Relaxed structures from a DFT study of an adlayer of NH2 on Si-terminated MnP-type RhSi(011) (axes b < a < c)

They can include metastable forms and reference structures, such as a clean host or a free molecule. Learned potentials proposed many of the starting structures, and made any amorphous part.

A slab (H32N16Rh48Si48), relaxed in rev-vdW-DF2 with the first 48 atoms held:
144
Lattice="13.2151 0 0 -5.5688 11.9845 0 0 0 25" pbc="T T F"
Si 12.645 1.027 6
Si 5.431 1.414 6
Si 7.949 4.023 6
Si 0.735 4.41 6
Si 3.253 7.019 6
Si 9.255 7.406 6
Si -1.443 10.016 6
Si 4.559 10.403 6
Rh 10.353 0.718 6.726
Rh 1.421 2.201 6.726
Rh 5.657 3.714 6.726
Rh 9.94 5.197 6.726
Rh 0.961 6.71 6.726
Rh 5.244 8.194 6.726
Rh -3.735 9.707 6.726
Rh 0.548 11.19 6.726
Rh 3.475 0.243 6.992
Rh 7.711 1.756 6.992
Rh -1.221 3.239 6.992
Rh 3.015 4.752 6.992
Rh 7.298 6.235 6.992
Rh -1.681 7.748 6.992
Rh 2.602 9.231 6.992
Rh 6.838 10.744 6.992
Si 3.701 2.543 7.718
Si 9.702 2.93 7.718
Si -0.995 5.539 7.718
Si 5.006 5.926 7.718
Si 7.524 8.535 7.718
Si 0.31 8.922 7.718
Si 2.828 11.531 7.718
Si -4.386 11.918 7.718
Si 0.161 2.173 8.795
Si 6.162 2.559 8.795
Si 8.68 5.169 8.795
Si 1.466 5.556 8.795
Si 3.984 8.165 8.795
Si -3.23 8.552 8.795
Si -0.712 11.161 8.795
Si 5.289 11.548 8.795
Rh 6.848 0.35 9.521
Rh 11.084 1.863 9.521
Rh 2.152 3.346 9.521
Rh 6.388 4.859 9.521
Rh -2.544 6.343 9.521
Rh 1.692 7.856 9.521
Rh 5.975 9.339 9.521
Rh -3.004 10.852 9.521
Rh 3.732 5.898 9.733
Rh 8.044 7.355 9.71
Rh 3.35 10.368 9.708
Rh 4.239 1.411 9.784
Rh 8.444 2.939 9.817
Rh -0.462 4.401 9.751
Rh -0.946 8.921 9.821
Rh 7.573 11.938 9.786
Si 9.108 0.71 10.438
Si 5.775 7.054 10.437
Si 8.251 9.689 10.444
Si 1.978 1.066 10.459
Si 10.487 4.078 10.52
Si -0.265 6.689 10.499
Si 1.095 10.079 10.488
Si 4.426 3.724 10.552
Si 5.528 0.289 11.601
Si 11.603 0.742 11.628
Si 0.874 3.337 11.561
Si 6.884 3.658 11.607
Si 9.357 6.274 11.61
Si 2.235 6.768 11.608
Si -2.486 9.614 11.63
Si 4.706 9.385 11.673
Rh 7.591 1.434 12.199
Rh 2.933 4.557 12.235
Rh 7.014 6.021 12.216
Rh -1.768 7.393 12.217
Rh 2.365 9.145 12.232
Rh 6.763 10.424 12.187
Rh -2.42 11.948 12.24
Rh 0.61 1.132 12.333
Rh 11.747 3.148 12.275
Rh 4.466 7.129 12.344
Rh 9.072 4.007 12.429
Rh 8.77 8.48 12.365
Rh -0.297 10.017 12.41
Rh 4.081 11.572 12.36
Rh 4.902 2.4 12.462
Rh 0.342 5.505 12.492
Si 9.945 1.808 13.208
Si 0.544 7.83 13.205
Si 6.507 8.185 13.223
Si 5.165 5.156 13.589
Si -3.939 10.57 13.579
Si 3.032 1.642 13.832
Si -1.957 4.731 14.041
N 1.834 4.958 14.033
Si 1.847 10.71 13.986
N 7.258 0.565 14.13
N 7.56 10.968 14.127
N 1.263 1.905 14.239
N 5.559 3.463 14.195
N -2.167 6.577 14.152
H 0.8 2.815 14.286
H 6.569 3.324 14.325
H 6.317 0.886 14.389
H -3.109 6.898 14.412
H 7.267 11.9 14.436
N 9.487 4.469 14.517
H 2.271 5.761 14.494
N 0.1 10.473 14.521
H 1.865 4.186 14.702
H 7.936 0.977 14.786
H 8.919 5.263 14.818
H -1.502 7.013 14.803
H 7.201 10.243 14.782
H -0.476 11.259 14.827
H 0.947 1.35 15.046
N 10.018 1.637 14.991
H 5.041 3.182 15.04
N 0.59 7.719 14.995
N 6.376 8.493 14.991
H 9.269 3.642 15.085
H -0.105 9.636 15.081
H -2.324 9.788 15.136
N 4.815 5.786 15.216
N -3.253 10.212 15.173
H 10.044 0.667 15.315
H 4.392 6.714 15.275
H 5.447 8.819 15.275
H 3.71 9.93 15.256
H 10.779 2.162 15.441
H 0.56 6.762 15.352
H 1.372 8.218 15.438
N 2.752 10.23 15.425
N 3.6 1.634 15.517
H 6.557 7.64 15.53
N -1.199 4.243 15.573
H -0.183 4.338 15.604
H 4.481 1.162 15.73
H -3.849 9.649 15.787
H 4.37 5.161 15.892
H 2.929 1.395 16.25
H 2.675 10.746 16.305
H -1.6 4.629 16.433

A slab (H40N20Rh48Si48), relaxed in rev-vdW-DF2 with the first 48 atoms held:
156
Lattice="13.2151 0 0 -5.5688 11.9845 0 0 0 25" pbc="T T F"
Si 12.645 1.027 6
Si 5.431 1.414 6
Si 7.949 4.023 6
Si 0.735 4.41 6
Si 3.253 7.019 6
Si 9.255 7.406 6
Si -1.443 10.016 6
Si 4.559 10.403 6
Rh 10.353 0.718 6.726
Rh 1.421 2.201 6.726
Rh 5.657 3.714 6.726
Rh 9.94 5.197 6.726
Rh 0.961 6.71 6.726
Rh 5.244 8.194 6.726
Rh -3.735 9.707 6.726
Rh 0.548 11.19 6.726
Rh 3.475 0.243 6.992
Rh 7.711 1.756 6.992
Rh -1.221 3.239 6.992
Rh 3.015 4.752 6.992
Rh 7.298 6.235 6.992
Rh -1.681 7.748 6.992
Rh 2.602 9.231 6.992
Rh 6.838 10.744 6.992
Si 3.701 2.543 7.718
Si 9.702 2.93 7.718
Si -0.995 5.539 7.718
Si 5.006 5.926 7.718
Si 7.524 8.535 7.718
Si 0.31 8.922 7.718
Si 2.828 11.531 7.718
Si -4.386 11.918 7.718
Si 0.161 2.173 8.795
Si 6.162 2.559 8.795
Si 8.68 5.169 8.795
Si 1.466 5.556 8.795
Si 3.984 8.165 8.795
Si -3.23 8.552 8.795
Si -0.712 11.161 8.795
Si 5.289 11.548 8.795
Rh 6.848 0.35 9.521
Rh 11.084 1.863 9.521
Rh 2.152 3.346 9.521
Rh 6.388 4.859 9.521
Rh -2.544 6.343 9.521
Rh 1.692 7.856 9.521
Rh 5.975 9.339 9.521
Rh -3.004 10.852 9.521
Rh 4.25 1.43 9.828
Rh 8.435 2.928 9.76
Rh -0.455 4.392 9.762
Rh 3.73 5.916 9.791
Rh 8.08 7.424 9.83
Rh -0.949 8.892 9.789
Rh 3.373 10.396 9.809
Rh 7.559 11.9 9.792
Si 9.107 0.719 10.456
Si 1.977 1.083 10.476
Si 10.469 4.093 10.474
Si 5.804 7.067 10.464
Si 1.077 10.063 10.501
Si 4.325 3.768 10.627
Si -0.276 6.682 10.557
Si 8.184 9.749 10.604
Si 6.849 3.625 11.55
Si 5.538 0.278 11.575
Si 11.609 0.722 11.598
Si 0.873 3.311 11.583
Si 9.384 6.265 11.589
Si 2.195 6.741 11.571
Si 4.721 9.246 11.562
Si -2.503 9.627 11.56
Rh 3.225 0.078 12.248
Rh 7.644 1.335 12.213
Rh 11.715 3.03 12.178
Rh 7.034 6.074 12.229
Rh 2.409 9.141 12.234
Rh 0.557 0.982 12.3
Rh 8.998 4.007 12.327
Rh 4.366 6.998 12.285
Rh -1.786 7.311 12.345
Rh 4.983 2.432 12.428
Rh 8.838 8.418 12.421
Rh -0.35 9.969 12.373
Rh 4.213 11.448 12.427
Rh 0.439 5.709 12.601
Rh 6.793 10.322 12.648
Rh 2.902 4.351 12.69
Si 9.777 1.885 13.19
Si 2.681 2.127 13.624
Si 6.595 8.099 13.634
Si 2.019 11.311 13.593
Si 0.153 7.952 13.711
N -1.349 4.063 14.114
Si 4.836 4.371 14.133
N 6.45 5.199 14.102
Si -2.159 5.712 14.066
N 1.907 8.26 14.137
Si -4.521 10.408 14.13
N 0.276 10.997 14.143
N 5.454 11.048 14.135
N -2.893 11.238 14.146
N 0.934 1.767 14.196
H 7.184 4.492 14.212
N 9.4 4.966 14.217
H 2.523 7.447 14.194
N 4.84 7.816 14.167
H -0.289 11.85 14.227
H 0.27 2.533 14.298
N 1.564 4.989 14.325
H -2.688 8.749 14.346
H 4.265 8.656 14.28
H -2.134 10.563 14.299
H 6.673 2.632 14.429
H 8.702 5.7 14.379
N 5.657 2.739 14.526
H -0.397 4.245 14.455
N -3.701 8.795 14.484
H 5.837 11.87 14.605
H 11.358 3.492 14.808
H 5.215 10.349 14.842
H 0.765 1.057 14.93
H 1.487 4.169 14.935
H 1.953 5.738 14.901
H 6.58 5.884 14.867
H 4.656 7.145 14.931
H 2.11 8.928 14.898
H -2.781 11.956 14.883
H 5.294 1.938 15.04
N 9.944 1.991 14.991
H 9.362 4.264 14.971
H 0.134 10.375 14.958
H 9.264 7.988 15.053
N 2.602 11.079 15.278
H 10.789 1.593 15.416
N 3.156 1.907 15.396
N 7.051 7.827 15.392
N -0.328 8.394 15.385
H 9.143 1.552 15.456
H 3.571 11.323 15.474
N 4.324 5.066 15.699
H -1.288 8.251 15.701
N -5.088 11.077 15.685
H 3.889 2.457 15.838
N -2.097 6.196 15.792
H 7.84 8.271 15.853
H 2.347 1.955 16.016
H 3.381 4.839 16.011
H 6.254 7.935 16.021
H 7.179 10.814 15.954
H 1.991 11.364 16.045
H -1.176 6.4 16.179
H 0.318 8.188 16.151
H -2.566 5.525 16.408
H 4.974 4.906 16.476
H -4.462 10.908 16.479

A slab (H40N20Rh48Si48), relaxed in rev-vdW-DF2 with the first 48 atoms held:
156
Lattice="13.2151 0 0 -5.5688 11.9845 0 0 0 25" pbc="T T F"
Si 12.645 1.027 6
Si 5.431 1.414 6
Si 7.949 4.023 6
Si 0.735 4.41 6
Si 3.253 7.019 6
Si 9.255 7.406 6
Si -1.443 10.016 6
Si 4.559 10.403 6
Rh 10.353 0.718 6.726
Rh 1.421 2.201 6.726
Rh 5.657 3.714 6.726
Rh 9.94 5.197 6.726
Rh 0.961 6.71 6.726
Rh 5.244 8.194 6.726
Rh -3.735 9.707 6.726
Rh 0.548 11.19 6.726
Rh 3.475 0.243 6.992
Rh 7.711 1.756 6.992
Rh -1.221 3.239 6.992
Rh 3.015 4.752 6.992
Rh 7.298 6.235 6.992
Rh -1.681 7.748 6.992
Rh 2.602 9.231 6.992
Rh 6.838 10.744 6.992
Si 3.701 2.543 7.718
Si 9.702 2.93 7.718
Si -0.995 5.539 7.718
Si 5.006 5.926 7.718
Si 7.524 8.535 7.718
Si 0.31 8.922 7.718
Si 2.828 11.531 7.718
Si -4.386 11.918 7.718
Si 0.161 2.173 8.795
Si 6.162 2.559 8.795
Si 8.68 5.169 8.795
Si 1.466 5.556 8.795
Si 3.984 8.165 8.795
Si -3.23 8.552 8.795
Si -0.712 11.161 8.795
Si 5.289 11.548 8.795
Rh 6.848 0.35 9.521
Rh 11.084 1.863 9.521
Rh 2.152 3.346 9.521
Rh 6.388 4.859 9.521
Rh -2.544 6.343 9.521
Rh 1.692 7.856 9.521
Rh 5.975 9.339 9.521
Rh -3.004 10.852 9.521
Rh -0.464 4.383 9.736
Rh 4.241 1.421 9.824
Rh 8.428 2.912 9.783
Rh 3.747 5.925 9.824
Rh 8.071 7.404 9.803
Rh -0.945 8.902 9.796
Rh 3.365 10.382 9.767
Rh 7.552 11.888 9.754
Si 9.091 0.705 10.496
Si 1.946 1.058 10.489
Si 10.469 4.092 10.453
Si 5.799 7.084 10.477
Si 8.219 9.742 10.534
Si 1.082 10.078 10.481
Si 4.366 3.76 10.576
Si -0.288 6.684 10.558
Si 5.577 0.349 11.607
Si 11.652 0.724 11.6
Si 0.871 3.368 11.603
Si 6.853 3.634 11.579
Si 9.411 6.312 11.59
Si 2.224 6.8 11.575
Si 4.718 9.31 11.554
Si -2.45 9.646 11.593
Rh 11.745 3.011 12.149
Rh 2.426 9.044 12.127
Rh 7.079 6.045 12.194
Rh 3.276 0.009 12.254
Rh 7.611 1.414 12.313
Rh 9.05 4.029 12.323
Rh -1.796 7.37 12.346
Rh 0.662 0.98 12.424
Rh 4.891 2.473 12.438
Rh 4.434 7.02 12.365
Rh 8.809 8.467 12.371
Rh -0.262 10.036 12.391
Rh 6.681 10.403 12.398
Rh 4.202 11.609 12.445
Rh 2.865 4.563 12.518
Rh 0.408 5.855 12.66
Si 9.786 1.915 13.23
Si 2.519 2.261 13.215
Si 6.66 8.13 13.519
Si 0.244 8.055 13.701
Si 4.733 4.802 14.039
Si -4.242 11.288 14.013
N -1.3 3.951 14.059
N 6.509 5.212 14.08
Si -1.993 5.674 14.05
N 1.98 8.431 14.127
N 5.671 11.047 14.14
H 7.105 4.388 14.222
N 9.524 4.996 14.197
N 1.626 5.103 14.211
N 4.964 8.035 14.188
H 4.389 8.882 14.192
N -3.944 9.477 14.159
N 0.325 11.105 14.211
H -0.476 11.745 14.201
Si 7.368 0.172 14.331
H 8.838 5.751 14.287
H 2.611 7.653 14.332
H -0.332 3.938 14.381
H -2.981 9.2 14.383
N -2.489 11.598 14.413
N 5.112 3.063 14.498
H 6.126 11.906 14.456
H 11.353 3.365 14.709
H 2.203 9.253 14.727
H 1.448 4.273 14.783
H 2.017 5.828 14.812
H 6.736 5.93 14.793
H -1.986 10.798 14.805
H 6.044 2.854 14.874
H 8.645 9.117 14.891
H 5.743 10.347 14.888
H 3.863 11.054 14.905
H 3.251 0.468 14.959
N 9.969 2.075 15.021
N 2.373 2.265 15.011
H 4.41 2.552 15.044
H 9.431 4.346 14.988
H 4.764 7.426 15
H 0.187 10.443 14.996
N 7.285 7.748 15.204
N 2.878 11.028 15.198
N -0.356 8.474 15.339
H 1.596 1.73 15.421
H 8.233 7.461 15.449
H 10.482 1.315 15.478
H 9.044 2.121 15.466
H 2.615 3.07 15.589
N 4.33 5.547 15.642
H -1.293 8.158 15.596
N -4.886 11.73 15.629
N 6.965 1.212 15.776
N -1.849 6.089 15.789
H 7.352 11.545 15.849
H 5.973 1.293 16.009
H 3.389 5.397 16.006
H 6.743 7.969 16.04
H -0.909 6.303 16.122
H 0.28 8.318 16.126
H 2.823 11.091 16.218
H 4.985 5.267 16.38
H -2.237 5.358 16.394
H -4.311 11.41 16.414
H 7.436 0.918 16.634

A slab (H40N20Rh48Si48), relaxed in rev-vdW-DF2 with the first 48 atoms held:
156
Lattice="13.2151 0 0 -5.5688 11.9845 0 0 0 25" pbc="T T F"
Si 12.645 1.027 6
Si 5.431 1.414 6
Si 7.949 4.023 6
Si 0.735 4.41 6
Si 3.253 7.019 6
Si 9.255 7.406 6
Si -1.443 10.016 6
Si 4.559 10.403 6
Rh 10.353 0.718 6.726
Rh 1.421 2.201 6.726
Rh 5.657 3.714 6.726
Rh 9.94 5.197 6.726
Rh 0.961 6.71 6.726
Rh 5.244 8.194 6.726
Rh -3.735 9.707 6.726
Rh 0.548 11.19 6.726
Rh 3.475 0.243 6.992
Rh 7.711 1.756 6.992
Rh -1.221 3.239 6.992
Rh 3.015 4.752 6.992
Rh 7.298 6.235 6.992
Rh -1.681 7.748 6.992
Rh 2.602 9.231 6.992
Rh 6.838 10.744 6.992
Si 3.701 2.543 7.718
Si 9.702 2.93 7.718
Si -0.995 5.539 7.718
Si 5.006 5.926 7.718
Si 7.524 8.535 7.718
Si 0.31 8.922 7.718
Si 2.828 11.531 7.718
Si -4.386 11.918 7.718
Si 0.161 2.173 8.795
Si 6.162 2.559 8.795
Si 8.68 5.169 8.795
Si 1.466 5.556 8.795
Si 3.984 8.165 8.795
Si -3.23 8.552 8.795
Si -0.712 11.161 8.795
Si 5.289 11.548 8.795
Rh 6.848 0.35 9.521
Rh 11.084 1.863 9.521
Rh 2.152 3.346 9.521
Rh 6.388 4.859 9.521
Rh -2.544 6.343 9.521
Rh 1.692 7.856 9.521
Rh 5.975 9.339 9.521
Rh -3.004 10.852 9.521
Rh 8.429 2.914 9.727
Rh 4.246 1.432 9.847
Rh -0.441 4.413 9.799
Rh 3.733 5.915 9.794
Rh 8.065 7.394 9.795
Rh -0.948 8.914 9.811
Rh 3.37 10.388 9.794
Rh 7.569 11.921 9.81
Si 9.106 0.722 10.462
Si 1.971 1.091 10.547
Si 10.498 4.064 10.488
Si -0.283 6.716 10.523
Si 5.805 7.056 10.475
Si 8.2 9.749 10.505
Si 1.09 10.072 10.512
Si 4.335 3.771 10.627
Si 5.56 0.306 11.598
Si 11.615 0.754 11.621
Si 0.895 3.317 11.597
Si 6.876 3.636 11.552
Si 9.363 6.231 11.564
Si 2.204 6.74 11.572
Si 4.725 9.245 11.56
Si -2.485 9.692 11.568
Rh 7.654 1.355 12.233
Rh 7.084 6.074 12.248
Rh -1.837 7.388 12.23
Rh 2.412 9.131 12.241
Rh 3.263 0.109 12.321
Rh 11.76 3.035 12.253
Rh 9.079 3.956 12.34
Rh 4.384 6.985 12.305
Rh 8.821 8.447 12.293
Rh 0.565 0.925 12.417
Rh 5.009 2.461 12.442
Rh -0.327 9.99 12.395
Rh 4.181 11.454 12.405
Rh 0.404 5.695 12.532
Rh 6.723 10.346 12.506
Rh 2.954 4.421 12.666
Si 9.8 1.845 13.239
Si 6.617 8.148 13.545
Si 2.723 2.276 13.644
Si 0.168 7.902 13.624
Si 2.048 11.301 13.6
Si -4.464 10.939 13.979
Si 4.916 4.501 14.099
N 6.563 5.287 14.148
N -2.567 6.481 14.139
N 1.89 8.237 14.145
N 5.461 10.957 14.076
N 0.979 1.944 14.202
H 0.314 2.723 14.176
Si 10.167 4.75 14.184
H 2.549 7.456 14.195
N 4.886 7.852 14.158
H -2.811 9.114 14.21
N -3.83 9.216 14.169
N 0.311 10.992 14.181
N 1.552 5.084 14.254
H 9.8 7.027 14.336
H 4.292 8.681 14.267
N -2.743 11.511 14.342
H -0.25 11.846 14.266
N -1.407 4.013 14.4
H 7.344 4.654 14.373
N 5.687 2.85 14.498
H 6.707 2.753 14.455
H 5.804 11.798 14.542
H -0.652 4.696 14.555
H -2.094 10.759 14.583
H 1.873 5.848 14.849
H 5.279 10.238 14.781
H 1.374 4.284 14.866
H 6.616 5.983 14.893
H -1.863 6.714 14.86
H 4.733 7.204 14.948
H 8.912 8.643 14.894
H 2.069 8.915 14.902
H 3.003 0.308 14.996
H 0.791 1.334 15.016
N 10.003 1.775 15.026
H 0.219 10.414 15.027
H 5.302 2.101 15.072
H -1.408 3.339 15.169
N -0.451 8.042 15.318
N 7.277 8.078 15.299
N 2.633 11.005 15.283
H 9.317 1.14 15.447
H 10.926 1.53 15.398
N 3.193 2.137 15.431
H 3.627 11.113 15.47
H -1.332 8.478 15.586
N -5.105 11.363 15.609
N 9.261 4.667 15.691
N 4.383 5.187 15.67
H 7.271 9.027 15.696
H 3.883 2.773 15.826
H 7.136 11.172 15.839
H 3.402 5.046 15.911
H 6.679 7.545 15.939
H 2.376 2.193 16.041
H 9.206 3.725 16.083
H 0.181 7.983 16.115
H 2.075 11.348 16.067
H 9.432 5.366 16.416
H -4.508 11.139 16.408
H 4.965 4.949 16.479

A slab (H40N20Rh48Si48), relaxed in rev-vdW-DF2 with the first 48 atoms held:
156
Lattice="13.2151 0 0 -5.5688 11.9845 0 0 0 25" pbc="T T F"
Si 12.645 1.027 6
Si 5.431 1.414 6
Si 7.949 4.023 6
Si 0.735 4.41 6
Si 3.253 7.019 6
Si 9.255 7.406 6
Si -1.443 10.016 6
Si 4.559 10.403 6
Rh 10.353 0.718 6.726
Rh 1.421 2.201 6.726
Rh 5.657 3.714 6.726
Rh 9.94 5.197 6.726
Rh 0.961 6.71 6.726
Rh 5.244 8.194 6.726
Rh -3.735 9.707 6.726
Rh 0.548 11.19 6.726
Rh 3.475 0.243 6.992
Rh 7.711 1.756 6.992
Rh -1.221 3.239 6.992
Rh 3.015 4.752 6.992
Rh 7.298 6.235 6.992
Rh -1.681 7.748 6.992
Rh 2.602 9.231 6.992
Rh 6.838 10.744 6.992
Si 3.701 2.543 7.718
Si 9.702 2.93 7.718
Si -0.995 5.539 7.718
Si 5.006 5.926 7.718
Si 7.524 8.535 7.718
Si 0.31 8.922 7.718
Si 2.828 11.531 7.718
Si -4.386 11.918 7.718
Si 0.161 2.173 8.795
Si 6.162 2.559 8.795
Si 8.68 5.169 8.795
Si 1.466 5.556 8.795
Si 3.984 8.165 8.795
Si -3.23 8.552 8.795
Si -0.712 11.161 8.795
Si 5.289 11.548 8.795
Rh 6.848 0.35 9.521
Rh 11.084 1.863 9.521
Rh 2.152 3.346 9.521
Rh 6.388 4.859 9.521
Rh -2.544 6.343 9.521
Rh 1.692 7.856 9.521
Rh 5.975 9.339 9.521
Rh -3.004 10.852 9.521
Rh 3.345 10.368 9.748
Rh 4.241 1.419 9.822
Rh 8.435 2.901 9.788
Rh -0.46 4.389 9.752
Rh 3.745 5.919 9.81
Rh 8.067 7.403 9.797
Rh -0.95 8.906 9.791
Rh 7.551 11.898 9.752
Si 1.949 1.051 10.499
Si 10.47 4.088 10.46
Si -0.297 6.701 10.519
Si 5.79 7.088 10.469
Si 8.218 9.747 10.513
Si 1.083 10.071 10.489
Si 9.137 0.656 10.564
Si 4.367 3.757 10.572
Si 4.688 9.318 11.548
Si 5.588 0.338 11.6
Si 11.614 0.742 11.603
Si 0.864 3.34 11.605
Si 6.845 3.655 11.564
Si 9.399 6.32 11.58
Si 2.208 6.768 11.556
Si -2.459 9.659 11.595
Rh 11.738 3.04 12.18
Rh 7.066 6.064 12.184
Rh 2.419 9.016 12.155
Rh 3.295 0.011 12.267
Rh 7.615 1.453 12.279
Rh 9.033 4.053 12.318
Rh 4.417 7.006 12.345
Rh -1.81 7.372 12.333
Rh 0.651 0.959 12.43
Rh 4.904 2.472 12.431
Rh 8.796 8.481 12.355
Rh -0.26 10.009 12.388
Rh 6.641 10.371 12.357
Rh 2.87 4.534 12.501
Rh 0.375 5.775 12.563
Rh 4.218 11.68 12.704
Si 2.536 2.229 13.214
Si 9.802 1.994 13.283
Si 6.647 8.131 13.505
Si 0.212 7.979 13.655
Si 4.709 4.768 14.024
N -1.339 4.052 14.081
N 6.471 5.228 14.068
Si -2.091 5.74 14.052
N -3.974 9.521 14.137
N 5.84 11.169 14.073
Si -4.197 11.344 14.055
Si 7.317 0.227 14.218
H 7.098 4.425 14.199
N 1.548 5.009 14.17
N 9.452 5.018 14.194
H 2.594 7.372 14.156
N 4.959 8.014 14.181
N 1.966 8.182 14.182
H 4.379 8.854 14.161
N 0.353 11.071 14.187
H -0.483 11.667 14.219
H 8.747 5.752 14.306
H 11.896 0.032 14.375
H -0.37 4.098 14.399
H -3.018 9.218 14.362
N 5.152 3.033 14.512
H 2.831 10.06 14.471
N -2.442 11.598 14.454
N 3.034 11.049 14.607
H 1.418 4.14 14.696
H 6.121 2.893 14.794
H 11.337 3.481 14.756
H 1.874 5.727 14.817
H 6.683 5.945 14.787
H 8.609 9.161 14.864
H 5.664 10.55 14.873
H -1.973 10.781 14.853
H 3.317 0.465 15
N 2.436 2.254 15.017
H 9.389 4.336 14.965
H 4.752 7.409 14.993
H 0.278 10.398 14.973
N 9.985 2.149 15.073
H 4.512 2.475 15.086
H 2.071 8.652 15.09
N 7.283 7.758 15.188
N -0.339 8.454 15.31
H 8.24 7.493 15.429
H 3.682 11.234 15.37
H 10.739 1.586 15.478
H 1.653 1.751 15.454
H -1.327 8.287 15.516
H 9.111 1.907 15.569
H 2.698 3.075 15.563
N 4.276 5.51 15.619
N -4.831 11.746 15.69
N 7.257 1.006 15.835
N -2.006 6.193 15.787
H 3.317 5.384 15.946
H 7.416 11.528 15.923
H 6.754 8.008 16.024
H 6.495 1.645 16.058
H 0.208 8.129 16.114
H -1.082 6.411 16.159
H 4.898 5.222 16.382
H -2.424 5.476 16.389
H -4.234 11.429 16.461
H 7.313 0.326 16.599

A slab (H42N21Rh48Si48), relaxed in rev-vdW-DF2 with the first 48 atoms held:
159
Lattice="13.2151 0 0 -5.5688 11.9845 0 0 0 25" pbc="T T F"
Si 12.645 1.027 6
Si 5.431 1.414 6
Si 7.949 4.023 6
Si 0.735 4.41 6
Si 3.253 7.019 6
Si 9.255 7.406 6
Si -1.443 10.016 6
Si 4.559 10.403 6
Rh 10.353 0.718 6.726
Rh 1.421 2.201 6.726
Rh 5.657 3.714 6.726
Rh 9.94 5.197 6.726
Rh 0.961 6.71 6.726
Rh 5.244 8.194 6.726
Rh -3.735 9.707 6.726
Rh 0.548 11.19 6.726
Rh 3.475 0.243 6.992
Rh 7.711 1.756 6.992
Rh -1.221 3.239 6.992
Rh 3.015 4.752 6.992
Rh 7.298 6.235 6.992
Rh -1.681 7.748 6.992
Rh 2.602 9.231 6.992
Rh 6.838 10.744 6.992
Si 3.701 2.543 7.718
Si 9.702 2.93 7.718
Si -0.995 5.539 7.718
Si 5.006 5.926 7.718
Si 7.524 8.535 7.718
Si 0.31 8.922 7.718
Si 2.828 11.531 7.718
Si -4.386 11.918 7.718
Si 0.161 2.173 8.795
Si 6.162 2.559 8.795
Si 8.68 5.169 8.795
Si 1.466 5.556 8.795
Si 3.984 8.165 8.795
Si -3.23 8.552 8.795
Si -0.712 11.161 8.795
Si 5.289 11.548 8.795
Rh 6.848 0.35 9.521
Rh 11.084 1.863 9.521
Rh 2.152 3.346 9.521
Rh 6.388 4.859 9.521
Rh -2.544 6.343 9.521
Rh 1.692 7.856 9.521
Rh 5.975 9.339 9.521
Rh -3.004 10.852 9.521
Rh 4.235 1.407 9.826
Rh 8.424 2.911 9.754
Rh -0.458 4.394 9.765
Rh 3.747 5.919 9.807
Rh 8.062 7.39 9.805
Rh -0.94 8.915 9.819
Rh 3.368 10.38 9.779
Rh 7.572 11.922 9.803
Si 9.077 0.719 10.484
Si 1.966 1.088 10.539
Si 10.484 4.073 10.487
Si -0.282 6.701 10.523
Si 5.803 7.059 10.532
Si 8.216 9.749 10.495
Si 1.09 10.082 10.512
Si 4.361 3.758 10.554
Si 4.707 9.267 11.542
Si 5.583 0.311 11.611
Si 11.603 0.758 11.599
Si 0.886 3.337 11.581
Si 6.881 3.686 11.569
Si 9.378 6.248 11.58
Si 2.206 6.731 11.571
Si -2.449 9.706 11.569
Rh 2.425 8.991 12.125
Rh 11.764 3.042 12.227
Rh -1.828 7.419 12.225
Rh 3.262 0.114 12.324
Rh 7.603 1.4 12.319
Rh 7.111 6.092 12.323
Rh 8.823 8.461 12.301
Rh 0.561 0.936 12.415
Rh 4.969 2.471 12.364
Rh 9.089 3.969 12.37
Rh 4.402 6.914 12.402
Rh -0.281 10.031 12.427
Rh 6.711 10.388 12.431
Rh 4.193 11.55 12.396
Rh 2.854 4.436 12.546
Rh 0.377 5.784 12.572
Si 9.777 1.863 13.276
Si 2.745 2.324 13.594
Si 0.219 7.962 13.637
Si 6.657 8.289 13.555
Si 4.98 5.046 14.016
Si -4.418 11.011 13.95
N -2.502 6.494 14.133
N 4.92 7.992 14.134
N 1.932 8.366 14.114
H 4.325 8.829 14.143
H -2.749 9.178 14.11
N -3.772 9.274 14.146
N 5.578 11.039 14.091
N 1.018 1.968 14.177
H 0.353 2.747 14.174
H 6.582 3.174 14.233
N 5.565 3.307 14.186
Si 10.204 4.768 14.195
N 1.596 5.067 14.203
Si 7.302 0.167 14.341
H 9.872 7.047 14.34
H 2.581 7.601 14.319
N 0.23 11.093 14.279
H -0.562 11.745 14.325
N -1.405 3.953 14.35
N 6.708 5.586 14.366
N -2.706 11.576 14.388
H 6.05 11.88 14.431
H -0.63 4.564 14.636
H 7.393 4.877 14.657
H 1.993 5.835 14.744
H 2.115 9.182 14.735
H -2.119 10.8 14.696
H -1.786 6.723 14.848
H 5.588 10.341 14.845
H 3.703 10.902 14.767
H 5.108 2.729 14.897
H 1.435 4.295 14.855
H 9.063 8.731 14.932
H 3.049 0.376 15.026
H 0.847 1.372 15.003
H 11.67 3.168 15.004
H 6.915 6.377 14.986
H 4.755 7.441 14.992
N 10.036 1.812 15.058
H 0.188 10.477 15.103
N 2.767 10.946 15.187
N -0.421 8.038 15.333
N 7.209 8.316 15.332
H 10.428 0.926 15.384
N 3.298 2.313 15.377
H 9.111 1.87 15.517
H -1.279 8.53 15.583
H 7.56 9.226 15.649
N -5.051 11.386 15.599
H 3.663 3.215 15.699
N 9.363 4.752 15.747
N 4.362 5.475 15.651
N 7.073 1.181 15.813
H 6.329 1.872 15.85
H 3.389 5.315 15.907
H 7.193 11.292 15.882
H 2.522 2.115 16.015
H 6.454 8.089 15.986
H 0.249 8.094 16.101
H 9.322 3.858 16.235
H 2.907 11.197 16.171
H 4.973 5.266 16.444
H 9.548 5.507 16.409
H -4.429 11.223 16.392
H 7.014 0.643 16.683
